Relaxed structures from a DFT study of these cases:
- a Si dangling bond (backed by three O) with B in place of the Si near the interface of SiO2 on Si0.75Ge0.25(110) strained to Si
- a Si dangling bond (backed by three O) near the interface of SiO2 on Si0.75Ge0.25(110) strained to Si

They can include metastable forms and reference structures, such as a clean host or a free molecule. Learned potentials proposed many of the starting structures, and made any amorphous part.

A periodic cell (BGe24H5O73Si127, charge -2), relaxed in r2SCAN:
230
Lattice="10.8886 0 0 0 11.5491 0 -0.1192 0.8476 31.2664" pbc="T T T"
Si 1.492 4.105 0.546
Si 1.455 0.322 0.598
Si 7.911 2.152 0.622
Si 7.958 6.058 0.643
Si 1.446 7.903 0.642
Si 2.85 6.046 0.668
Si 2.707 9.887 0.69
Si 6.611 0.204 0.832
Si 2.873 2.2 0.752
Si 6.66 4.125 0.834
Si 8.049 9.92 0.761
Si 6.707 8.018 0.873
Si 9.476 2.198 2.434
Si 0.002 4.113 2.443
Si -0.01 0.304 2.489
Si 9.484 6.018 2.466
Ge -0.004 7.952 2.552
Si 9.525 9.927 2.566
Si 4.012 6.043 2.702
Si 3.969 9.904 2.675
Si 5.332 0.244 2.764
Si 4.018 2.169 2.766
Ge 5.377 4.11 2.804
Ge 5.372 7.991 2.803
Si 1.215 0.27 4.524
Si 8.155 2.186 4.454
Si 1.266 4.16 4.483
Si 8.185 6.042 4.501
Si 6.773 0.288 4.598
Ge 2.594 2.195 4.633
Si 2.649 6.044 4.598
Si 1.275 7.934 4.597
Ge 2.623 9.897 4.621
Ge 8.174 9.899 4.571
Si 6.845 4.121 4.652
Si 6.808 7.941 4.674
Si 10.84 0.241 6.501
Ge 9.461 2.175 6.48
Ge 10.863 4.159 6.497
Si 4.073 6.043 6.488
Si 9.479 6.088 6.462
Si 10.852 7.973 6.535
Si 5.451 0.251 6.553
Ge 4.07 2.211 6.579
Si 5.465 4.147 6.551
Si 5.422 7.97 6.57
Si 4.069 9.899 6.553
Si 9.502 9.887 6.563
Ge 8.115 6.066 8.428
Ge 1.333 0.274 8.465
Si 6.786 0.268 8.484
Si 2.698 2.225 8.529
Si 8.121 2.196 8.476
Si 1.327 4.108 8.474
Si 6.767 4.107 8.485
Ge 2.709 6.055 8.466
Si 1.328 8.011 8.463
Si 6.742 8.021 8.521
Si 2.734 9.884 8.494
Si 8.147 9.904 8.492
Si -0.027 0.283 10.438
Si 9.492 2.194 10.393
Si -0.009 4.088 10.409
Si 4.078 6.102 10.434
Ge 9.554 6.075 10.408
Si 0.025 8.032 10.433
Si 9.52 9.912 10.404
Ge 5.41 11.824 10.443
Si 4.011 2.206 10.458
Ge 5.412 4.131 10.454
Si 5.429 8 10.48
Si 4.033 9.874 10.454
Si 8.141 2.203 12.328
Si 2.685 2.198 12.395
Si 1.324 4.118 12.352
Si 6.787 4.109 12.408
Ge 2.682 6.081 12.359
Ge 8.142 6.069 12.395
Si 1.306 8.032 12.402
Si 6.742 8.004 12.433
Si 2.717 9.904 12.415
Ge 8.166 9.909 12.387
Si 1.353 11.816 12.357
Si 6.779 11.852 12.405
Si 4.068 2.19 14.312
Ge 9.538 2.233 14.265
Si 5.437 4.093 14.331
Si 0.023 4.172 14.302
Ge 4.111 6.087 14.331
Si 9.545 6.082 14.308
Si -0.019 8.004 14.348
Si 5.428 11.839 14.339
Si 5.435 8.057 14.399
Si 4.034 9.94 14.397
Si 9.493 9.887 14.381
Ge 0.034 11.791 14.361
Si 1.468 4.118 16.159
Ge 8.1 6.076 16.212
Si 2.788 2.187 16.275
Ge 8.214 2.213 16.289
Si 6.758 4.114 16.262
Si 2.736 6.056 16.272
Si 8.094 9.932 16.276
Si 6.763 11.843 16.275
Ge 1.317 8.001 16.37
Si 6.711 8.043 16.398
Si 2.728 9.948 16.393
Si 1.364 11.867 16.353
Si 0.207 4.212 18.078
Si 9.536 5.957 18.071
Si 4.127 2.203 18.221
Si 9.683 2.348 18.193
Si 5.456 4.133 18.226
Si 4.047 6.017 18.201
Si 9.421 9.989 18.188
Si 5.464 11.815 18.231
Si 10.68 7.993 18.267
Si -0.021 11.831 18.273
Si 5.307 7.97 18.361
Si 4.01 9.993 18.393
H 3.219 2.201 19.41
O 8.658 2.769 19.429
O 8.634 5.521 19.398
O 1.065 4.364 19.506
O 6.402 4.13 19.594
O 3.133 6.02 19.58
O 8.537 10.128 19.593
O 6.439 11.758 19.575
O 0.861 11.604 19.658
O 6.102 7.692 19.814
O 3.144 10.284 19.793
Si 7.976 4.146 19.949
Si 1.934 5.371 20.431
Si 0.286 7.941 20.539
Si 7.428 10.874 20.489
Si 1.781 10.66 20.596
O 1.033 6.572 21.032
O 1.078 9.273 21.037
H 9.863 7.966 21.219
Si 6.11 8.209 21.334
O 6.649 9.733 21.341
O 8.232 4.149 21.526
O 8.079 11.876 21.582
O 2.542 4.553 21.679
O 4.633 8.242 22.022
O 1.977 11.469 21.98
O 6.982 7.232 22.318
O 3.124 2.127 22.559
O 4.992 3.993 22.604
Si 3.39 3.712 22.73
Si 8.732 4.609 22.966
O 9.184 6.172 23.046
Si 7.723 0.827 23.072
O 6.617 1.998 23.07
Si 2.124 1.008 23.156
O 9.998 3.739 23.444
Si 8.097 7.29 23.505
Si 6.105 3.412 23.643
Si 4.454 8.353 23.625
O 0.754 1.717 23.66
O 8.414 8.881 23.702
O 9.076 1.296 23.788
O 7.401 4.356 23.881
O 7.078 11.189 23.936
O 3.213 9.296 24.008
Si 10.249 2.318 24.185
O 4.124 6.872 24.218
O 2.947 4.059 24.261
O 5.819 8.942 24.289
Si 7.235 9.706 24.498
O 2.764 11.831 24.462
H 0.466 9.284 24.816
O 0.867 10.14 24.971
Si 2.473 10.334 25.009
O 5.341 3.272 25.077
O 7.803 6.858 25.063
Si 3.883 3.793 25.566
Si 3.59 6.689 25.742
O 10.151 2.574 25.789
O 1.985 6.943 25.809
O 10.275 7.186 26.125
O 7.652 9.819 26.064
O 9.072 4.904 26.338
O 3.981 5.229 26.317
Si 8.8 6.495 26.293
O 3.221 2.68 26.511
O 3.046 10.142 26.517
O 4.34 7.821 26.597
Si 0.803 7.045 26.909
Si 9.452 3.454 26.955
O 5.544 10.13 27.081
B 6.895 10.204 27.135
Si 4.193 9.286 27.266
O 8.107 2.802 27.591
O 8.121 7.057 27.643
O 1.319 1.326 27.778
Si 2.609 2.279 27.941
O 0.855 5.765 27.865
O 1.069 8.319 27.853
O 10.444 3.602 28.227
O 7.461 10.714 28.262
O 9.814 11.992 28.496
O 9.707 9.382 28.647
O 2.148 3.638 28.7
O 3.701 1.478 28.827
Si 0.772 4.479 28.823
O 3.939 8.966 28.829
O 7.354 4.95 28.882
Si 0.482 12.124 28.94
O 5.891 2.841 29.026
Si 7.419 3.348 28.962
Si 7.411 6.544 29
Si 0.382 9.18 29.026
Si 8.893 10.742 28.988
O 5.911 7.157 29.072
O 1.096 10.63 29.088
Si 4.776 2.061 29.892
Si 4.768 8.01 29.854
O 8.267 2.905 30.277
O 8.304 6.965 30.291
O 0.593 1.322 30.371
O 0.539 4.896 30.361
O 0.498 8.508 30.483
O 3.738 7.013 30.605
O 8.731 10.851 30.582
O 5.508 0.907 30.748
H 3.52 10.746 30.805
O 3.973 3.052 30.883
O 5.517 8.993 30.88
H 5.578 5.037 30.971

A periodic cell (BGe24H5O73Si127), relaxed in r2SCAN:
230
Lattice="10.8886 0 0 0 11.5491 0 -0.1192 0.8476 31.2664" pbc="T T T"
Si 1.507 4.107 0.535
Si 1.468 0.329 0.59
Si 7.923 2.156 0.611
Si 7.968 6.068 0.638
Si 1.458 7.907 0.638
Si 2.888 2.204 0.744
Si 2.86 6.051 0.656
Si 2.715 9.892 0.686
Si 6.624 0.21 0.828
Si 6.675 4.13 0.827
Si 8.06 9.927 0.751
Si 6.717 8.025 0.866
Si 9.489 2.207 2.437
Si 0.02 4.122 2.449
Si 0.003 0.312 2.492
Si 9.497 6.025 2.463
Ge 0.01 7.957 2.555
Si 9.538 9.933 2.568
Si 4.024 6.048 2.693
Si 3.98 9.909 2.678
Si 5.342 0.249 2.763
Si 4.031 2.177 2.766
Ge 5.392 4.118 2.798
Ge 5.385 7.996 2.801
Si 1.232 0.275 4.532
Si 8.156 2.198 4.451
Si 1.282 4.16 4.483
Si 8.194 6.046 4.487
Si 6.779 0.293 4.599
Ge 2.61 2.201 4.634
Si 6.848 4.131 4.647
Si 2.662 6.05 4.586
Si 1.294 7.949 4.596
Ge 2.64 9.906 4.624
Ge 8.183 9.91 4.564
Si 6.822 7.952 4.668
Si 5.456 0.262 6.548
Si 10.845 0.25 6.499
Ge 9.46 2.175 6.469
Si 5.465 4.149 6.547
Ge -0.025 4.154 6.488
Si 4.076 6.049 6.491
Si 9.491 6.092 6.459
Si 10.857 7.985 6.538
Ge 4.072 2.211 6.581
Si 5.431 7.978 6.567
Si 4.076 9.904 6.553
Si 9.504 9.895 6.555
Ge 8.12 6.068 8.42
Ge 1.338 0.273 8.464
Si 6.786 0.271 8.482
Si 2.698 2.226 8.525
Si 8.121 2.196 8.461
Si 1.33 4.113 8.475
Si 6.769 4.109 8.486
Ge 2.713 6.057 8.463
Si 1.331 8.003 8.469
Si 6.744 8.012 8.522
Si 2.733 9.881 8.494
Si 8.143 9.904 8.483
Si 9.484 2.195 10.39
Si -0.015 4.093 10.407
Si 4.071 6.093 10.423
Ge 9.539 6.069 10.398
Si 0.014 8.027 10.428
Si 9.508 9.907 10.406
Si -0.038 11.827 10.434
Ge 5.403 11.822 10.442
Si 4.008 2.209 10.462
Ge 5.413 4.132 10.455
Si 5.426 7.995 10.478
Si 4.031 9.871 10.466
Si 8.131 2.201 12.324
Ge 2.674 6.073 12.35
Si 2.677 2.195 12.395
Si 1.315 4.11 12.352
Si 6.778 4.103 12.412
Ge 8.133 6.062 12.388
Si 1.304 8.029 12.407
Si 6.741 8.001 12.437
Si 2.705 9.909 12.418
Ge 8.16 9.908 12.385
Si 1.34 11.814 12.359
Si 6.772 11.843 12.402
Si 4.053 2.18 14.308
Ge 9.516 2.227 14.261
Si 5.423 4.082 14.334
Si 0.007 4.161 14.302
Ge 4.097 6.077 14.331
Si 9.527 6.073 14.314
Si 5.418 11.835 14.33
Si -0.03 7.991 14.359
Si 5.426 8.043 14.4
Si 4.03 9.93 14.393
Si 9.483 9.876 14.379
Ge 0.014 11.791 14.352
Si 1.454 4.109 16.164
Ge 8.08 6.063 16.21
Si 2.775 2.176 16.269
Ge 8.2 2.205 16.285
Si 6.735 4.103 16.274
Si 2.726 6.046 16.266
Si 8.08 9.921 16.272
Si 6.753 11.838 16.268
Si 1.348 11.858 16.345
Ge 1.303 7.985 16.372
Si 6.695 8.029 16.397
Si 2.711 9.934 16.386
Si 0.192 4.205 18.088
Si 9.517 5.949 18.072
Si 4.109 2.19 18.224
Si 9.664 2.339 18.201
Si 5.436 4.121 18.245
Si 4.032 6.008 18.205
Si 9.403 9.982 18.192
Si 5.457 11.811 18.233
Si 10.661 7.986 18.265
Si -0.037 11.822 18.277
Si 5.293 7.957 18.377
Si 4.007 9.985 18.392
H 3.183 2.179 19.396
O 8.631 2.765 19.417
O 8.599 5.515 19.379
O 1.053 4.347 19.506
O 6.381 4.117 19.605
O 3.084 6.032 19.552
O 8.519 10.118 19.585
O 0.859 11.594 19.642
O 6.441 11.757 19.559
O 6.093 7.685 19.816
O 3.128 10.275 19.77
Si 7.958 4.141 19.959
Si 1.917 5.362 20.437
Si 0.273 7.935 20.547
Si 7.419 10.874 20.494
Si 1.776 10.656 20.596
O 1.003 6.558 21.028
O 1.075 9.265 21.021
H 9.839 7.973 21.2
Si 6.103 8.204 21.344
O 6.63 9.734 21.327
O 8.244 4.151 21.524
O 8.075 11.877 21.573
O 2.552 4.553 21.67
O 4.625 8.235 22.023
O 1.98 11.469 21.967
O 6.987 7.233 22.314
O 3.123 2.127 22.543
O 4.994 3.994 22.601
Si 3.394 3.71 22.731
Si 8.737 4.613 22.971
O 9.186 6.178 23.04
Si 7.725 0.83 23.07
O 6.625 2.005 23.058
Si 2.128 1.008 23.151
O 10.001 3.739 23.442
Si 8.1 7.294 23.508
O 0.757 1.716 23.649
Si 6.108 3.414 23.642
Si 4.45 8.352 23.63
O 8.411 8.886 23.697
O 9.082 1.294 23.78
O 7.401 4.364 23.877
O 7.075 11.191 23.925
O 3.208 9.294 24.007
Si 10.254 2.316 24.18
O 4.128 6.871 24.224
O 2.949 4.052 24.261
O 5.819 8.944 24.284
Si 7.233 9.711 24.496
O 2.77 11.83 24.453
H 0.451 9.297 24.874
O 0.864 10.158 24.968
Si 2.472 10.336 25.008
O 5.344 3.268 25.073
O 7.816 6.863 25.066
Si 3.888 3.793 25.566
O 10.158 2.571 25.785
Si 3.602 6.689 25.75
O 1.997 6.946 25.826
O 10.289 7.193 26.136
O 7.65 9.83 26.062
O 9.087 4.907 26.339
O 3.99 5.227 26.32
Si 8.816 6.499 26.293
O 3.227 2.685 26.52
O 3.045 10.139 26.517
O 4.355 7.821 26.606
Si 9.465 3.456 26.948
Si 0.815 7.048 26.921
O 5.544 10.141 27.086
B 6.894 10.213 27.133
Si 4.197 9.29 27.263
O 8.119 2.808 27.591
O 8.137 7.057 27.647
O 1.33 1.328 27.793
Si 2.618 2.285 27.948
O 0.864 5.772 27.886
O 1.079 8.32 27.873
O 10.454 3.599 28.226
O 7.463 10.717 28.266
O 9.819 11.998 28.499
O 2.155 3.637 28.723
O 9.71 9.384 28.654
O 3.709 1.486 28.842
Si 0.776 4.477 28.826
O 3.948 8.973 28.833
O 7.37 4.954 28.91
Si 0.485 12.127 28.945
O 5.913 2.842 29.041
Si 7.438 3.352 28.96
Si 7.431 6.55 29.001
Si 0.383 9.184 29.033
Si 8.896 10.747 28.981
O 5.934 7.167 29.091
O 1.098 10.634 29.114
Si 4.78 8.02 29.849
Si 4.791 2.064 29.893
O 8.289 2.906 30.281
O 8.326 6.971 30.299
O 0.585 1.324 30.385
O 0.534 4.887 30.372
O 0.487 8.52 30.502
O 3.756 7.017 30.609
O 8.744 10.86 30.583
O 5.515 0.907 30.759
H 3.545 10.749 30.817
O 4.002 3.056 30.902
O 5.514 9.003 30.895
H 5.581 5.045 30.977

A periodic cell (BGe24H5O73Si127), relaxed in HSE06:
230
Lattice="10.8886 0 0 0 11.5491 0 -0.1192 0.8476 31.2664" pbc="T T T"
Si 1.511 4.1 0.546
Si 1.476 0.321 0.615
Si 7.926 2.156 0.638
Si 2.861 6.048 0.664
Si 7.968 6.063 0.65
Si 1.46 7.903 0.656
Si 2.719 9.885 0.712
Si 2.892 2.199 0.764
Si 6.678 4.127 0.848
Si 8.051 9.928 0.761
Si 6.62 0.213 0.85
Si 6.716 8.02 0.876
Si 0.002 0.307 2.507
Si 9.492 2.203 2.456
Si 0.02 4.119 2.457
Si 9.496 6.018 2.474
Ge 0.009 7.952 2.569
Si 9.538 9.93 2.572
Si 4.023 6.043 2.703
Si 3.982 9.905 2.698
Si 5.342 0.245 2.783
Si 4.035 2.172 2.781
Ge 5.394 4.116 2.817
Ge 5.385 7.99 2.813
Si 1.23 0.268 4.542
Si 8.157 2.193 4.462
Si 1.282 4.159 4.488
Si 8.197 6.041 4.496
Si 6.782 0.289 4.612
Ge 2.608 2.196 4.644
Si 2.663 6.046 4.594
Si 1.295 7.943 4.608
Ge 2.64 9.902 4.64
Ge 8.185 9.905 4.57
Si 6.854 4.127 4.662
Si 6.826 7.945 4.678
Si 10.846 0.242 6.507
Ge 9.462 2.168 6.477
Ge -0.023 4.15 6.493
Si 4.08 6.044 6.494
Si 9.494 6.089 6.463
Si 10.859 7.98 6.545
Si 5.46 0.255 6.557
Ge 4.076 2.206 6.587
Si 5.468 4.145 6.555
Si 5.433 7.972 6.573
Si 4.082 9.898 6.563
Si 9.507 9.888 6.561
Ge 8.121 6.064 8.421
Ge 1.343 0.266 8.467
Si 6.791 0.265 8.486
Si 2.7 2.221 8.528
Si 8.122 2.19 8.465
Si 1.334 4.106 8.478
Si 6.772 4.102 8.49
Ge 2.716 6.053 8.464
Si 1.335 7.999 8.471
Si 6.746 8.009 8.526
Si 2.738 9.873 8.499
Si 8.145 9.898 8.485
Si 9.487 2.189 10.389
Si -0.011 4.085 10.407
Si 4.076 6.09 10.423
Ge 9.545 6.064 10.396
Si 0.019 8.025 10.427
Si 9.512 9.902 10.403
Si -0.036 11.821 10.434
Ge 5.405 11.815 10.443
Si 4.009 2.203 10.462
Ge 5.415 4.126 10.456
Si 5.43 7.989 10.48
Si 4.034 9.862 10.468
Si 8.134 2.195 12.318
Si 1.32 4.103 12.348
Ge 2.675 6.07 12.347
Si 2.678 2.188 12.39
Si 6.783 4.096 12.409
Ge 8.137 6.056 12.384
Si 1.307 8.027 12.403
Si 6.744 7.996 12.436
Si 2.71 9.903 12.416
Ge 8.164 9.902 12.382
Si 1.345 11.806 12.353
Si 6.777 11.839 12.401
Si 4.057 2.174 14.297
Ge 9.524 2.222 14.251
Si 5.425 4.075 14.323
Si 0.015 4.158 14.296
Ge 4.102 6.073 14.326
Si 9.536 6.069 14.306
Ge 0.02 11.783 14.344
Si 5.422 11.83 14.324
Si -0.024 7.987 14.352
Si 5.43 8.041 14.397
Si 4.034 9.925 14.387
Si 9.487 9.868 14.375
Si 1.465 4.104 16.152
Ge 8.081 6.061 16.194
Si 2.784 2.171 16.255
Ge 8.206 2.2 16.273
Si 6.744 4.096 16.254
Si 2.732 6.042 16.262
Si 8.082 9.916 16.264
Si 6.758 11.832 16.257
Si 1.359 11.853 16.332
Ge 1.306 7.98 16.365
Si 6.696 8.027 16.394
Si 2.716 9.93 16.375
Si 0.201 4.204 18.073
Si 9.522 5.942 18.053
Si 4.123 2.185 18.203
Si 9.677 2.337 18.183
Si 5.452 4.111 18.221
Si 4.045 5.994 18.196
Si 9.407 9.986 18.181
Si 5.461 11.803 18.219
Si 10.655 7.984 18.252
Si -0.027 11.821 18.259
Si 5.291 7.953 18.374
Si 4.006 9.983 18.38
H 3.199 2.182 19.374
O 8.653 2.759 19.404
O 8.609 5.503 19.357
O 1.057 4.348 19.49
O 3.112 5.992 19.547
O 6.436 11.743 19.547
O 6.4 4.101 19.574
O 8.531 10.138 19.574
O 0.864 11.598 19.623
O 6.086 7.688 19.814
O 3.128 10.286 19.754
Si 7.972 4.131 19.938
Si 1.927 5.351 20.425
Si 0.285 7.932 20.528
Si 7.422 10.874 20.483
Si 1.776 10.66 20.578
O 1.029 6.563 20.998
O 1.081 9.266 20.989
H 9.86 7.96 21.196
Si 6.113 8.203 21.341
O 6.647 9.726 21.312
O 8.253 4.147 21.502
O 8.061 11.882 21.566
O 2.535 4.545 21.67
O 4.641 8.236 22.027
O 1.959 11.465 21.956
O 6.996 7.236 22.312
O 3.085 2.12 22.534
O 4.971 3.964 22.591
Si 3.372 3.695 22.728
Si 8.722 4.602 22.956
O 9.178 6.163 23.034
Si 7.71 0.818 23.067
Si 2.099 0.998 23.144
O 6.612 1.991 23.065
O 9.971 3.719 23.444
Si 8.102 7.283 23.512
O 0.728 1.698 23.647
Si 6.09 3.402 23.632
Si 4.461 8.35 23.631
O 8.418 8.872 23.706
O 9.062 1.276 23.788
O 7.375 4.363 23.843
O 7.063 11.17 23.907
O 3.233 9.309 24.001
Si 10.229 2.3 24.183
O 4.11 6.879 24.225
O 2.941 4.038 24.259
O 5.834 8.92 24.29
O 2.749 11.827 24.443
Si 7.239 9.7 24.494
H 0.487 9.262 24.87
O 0.883 10.126 24.974
Si 2.484 10.332 25.006
O 5.337 3.269 25.067
O 7.83 6.849 25.07
Si 3.883 3.79 25.561
O 10.139 2.559 25.787
Si 3.597 6.692 25.752
O 1.996 6.951 25.847
O 7.655 9.843 26.055
O 10.291 7.166 26.157
O 9.073 4.891 26.348
O 3.985 5.226 26.305
Si 8.815 6.482 26.305
O 3.23 2.687 26.523
O 3.071 10.138 26.509
O 4.361 7.817 26.604
Si 0.815 7.044 26.943
Si 9.466 3.447 26.959
O 5.562 10.132 27.097
B 6.909 10.225 27.128
Si 4.215 9.284 27.262
O 8.133 2.801 27.625
O 8.134 7.038 27.656
O 1.351 1.32 27.82
O 0.883 5.776 27.912
O 1.061 8.319 27.89
Si 2.632 2.285 27.956
O 10.473 3.604 28.217
O 7.484 10.741 28.246
O 9.84 11.998 28.524
O 2.167 3.635 28.724
O 9.709 9.393 28.685
O 3.733 1.498 28.843
Si 0.79 4.473 28.833
O 3.966 8.962 28.83
O 7.377 4.947 28.934
Si 7.452 3.349 28.991
Si 7.433 6.54 29.016
Si 8.899 10.759 28.992
Si 0.503 12.12 28.968
O 5.931 2.84 29.076
O 5.936 7.151 29.106
Si 0.38 9.184 29.055
O 1.105 10.626 29.134
Si 4.798 2.068 29.913
Si 4.785 8.011 29.856
O 8.3 2.913 30.313
O 8.322 6.963 30.314
O 0.604 1.309 30.409
O 0.55 4.869 30.382
O 0.491 8.524 30.522
O 3.755 7.021 30.62
O 8.713 10.873 30.587
O 5.509 0.913 30.787
H 3.551 10.744 30.846
O 3.995 3.053 30.914
O 5.52 8.989 30.902
H 5.582 5.035 31
